Relaxed surfaces of TiInNi2 (Fm-3m)

Miller indices refer to the conventional cell with roughly a = 6.1 Å. A slab's termination, or an adsorbate's site, needn't be the most stable one. Unless it was free, the lattice is the bulk crystal's, which may come from another functional.

A (110) slab (4 In, 8 Ni and 4 Ti atoms), relaxed in RPBE:
16
Lattice="4.3729 0 0 0 6.1842 0 0 0 21.2593" pbc="T T F"
In 0 3.092 7.028
Ti 0 0 7.433
Ni 2.186 1.501 7.532
Ni 2.186 4.683 7.532
Ni 0 1.587 9.348
Ni 0 4.597 9.348
Ti 2.186 3.092 9.447
In 2.186 0 9.691
In 0 3.092 11.568
Ti 0 0 11.812
Ni 2.186 1.505 11.911
Ni 2.186 4.679 11.911
Ni 0 1.591 13.727
Ni 0 4.593 13.727
Ti 2.186 3.092 13.827
In 2.186 0 14.231

A (110) slab with N added as an adsorbate (8 In, 1 N, 16 Ni and 8 Ti atoms), relaxed in RPBE with the first 16 atoms held:
33
Lattice="4.3729 6.1842 0 -4.3729 6.1842 0 0 0 21.2593" pbc="T T F"
In 0 3.092 5.778
In 0 9.276 5.778
Ti 0 0 6.183
Ti 0 6.184 6.183
Ni -2.186 4.683 6.282
Ni 2.186 4.683 6.282
Ni -2.186 7.685 6.282
Ni 2.186 7.685 6.282
Ni 0 1.587 8.098
Ni 0 4.597 8.098
Ni 0 7.771 8.098
Ni 0 10.781 8.098
Ti -2.186 3.092 8.197
Ti 2.186 3.092 8.197
In -2.186 6.184 8.441
In 2.186 6.184 8.441
In 0 3.092 10.284
In 0 9.276 10.372
Ti 0 6.262 10.493
Ti 0 12.29 10.493
Ni -2.141 4.609 10.637
Ni 2.141 4.609 10.637
Ni -2.231 7.759 10.637
Ni 2.231 7.759 10.637
Ni 0 1.302 12.457
Ni 0 4.882 12.457
Ni 0 7.727 12.49
Ni 0 10.826 12.49
Ti -1.918 3.092 12.682
Ti 1.918 3.092 12.682
In -2.186 6.184 12.918
In 2.186 6.184 12.918
N 0 3.092 13.198

A (110) slab with O added as an adsorbate (8 In, 16 Ni, 1 O and 8 Ti atoms), relaxed in RPBE with the first 16 atoms held:
33
Lattice="4.3729 6.1842 0 -4.3729 6.1842 0 0 0 21.2593" pbc="T T F"
In 0 3.092 5.778
In 0 9.276 5.778
Ti 0 0 6.183
Ti 0 6.184 6.183
Ni -2.186 4.683 6.282
Ni 2.186 4.683 6.282
Ni -2.186 7.685 6.282
Ni 2.186 7.685 6.282
Ni 0 1.587 8.098
Ni 0 4.597 8.098
Ni 0 7.771 8.098
Ni 0 10.781 8.098
Ti -2.186 3.092 8.197
Ti 2.186 3.092 8.197
In -2.186 6.184 8.441
In 2.186 6.184 8.441
In 0 3.092 10.273
In 0 9.276 10.37
Ti 0 6.294 10.504
Ti 0 12.259 10.504
Ni -2.133 4.617 10.68
Ni 2.133 4.617 10.68
Ni -2.24 7.752 10.679
Ni 2.24 7.752 10.679
Ni 0 1.313 12.364
Ni 0 4.872 12.364
Ni 0 7.788 12.518
Ni 0 10.765 12.518
Ti -1.851 3.092 12.704
Ti 1.851 3.092 12.704
In -2.186 6.184 12.945
In 2.187 6.185 12.945
O 0 3.092 13.476

A (110) slab (8 In, 16 Ni and 8 Ti atoms), relaxed in RPBE with the first 16 atoms held:
32
Lattice="4.3729 6.1842 0 -4.3729 6.1842 0 0 0 21.2593" pbc="T T F"
In 0 3.092 5.778
In 0 9.276 5.778
Ti 0 0 6.183
Ti 0 6.184 6.183
Ni -2.186 4.683 6.282
Ni 2.186 4.683 6.282
Ni -2.186 7.685 6.282
Ni 2.186 7.685 6.282
Ni 0 1.587 8.098
Ni 0 4.597 8.098
Ni 0 7.771 8.098
Ni 0 10.781 8.098
Ti -2.186 3.092 8.197
Ti 2.186 3.092 8.197
In -2.186 6.184 8.441
In 2.186 6.184 8.441
In 0 3.092 10.32
In 0 9.276 10.318
Ti 0 -0.001 10.558
Ti 0 6.185 10.558
Ni -2.185 4.688 10.67
Ni 2.185 4.688 10.67
Ni -2.188 7.68 10.67
Ni 2.188 7.68 10.67
Ni 0 1.598 12.482
Ni 0 4.586 12.482
Ni 0 7.787 12.481
Ni 0 10.766 12.481
Ti -2.186 3.092 12.578
Ti 2.186 3.092 12.578
In -2.186 6.184 12.987
In 2.186 6.184 12.987
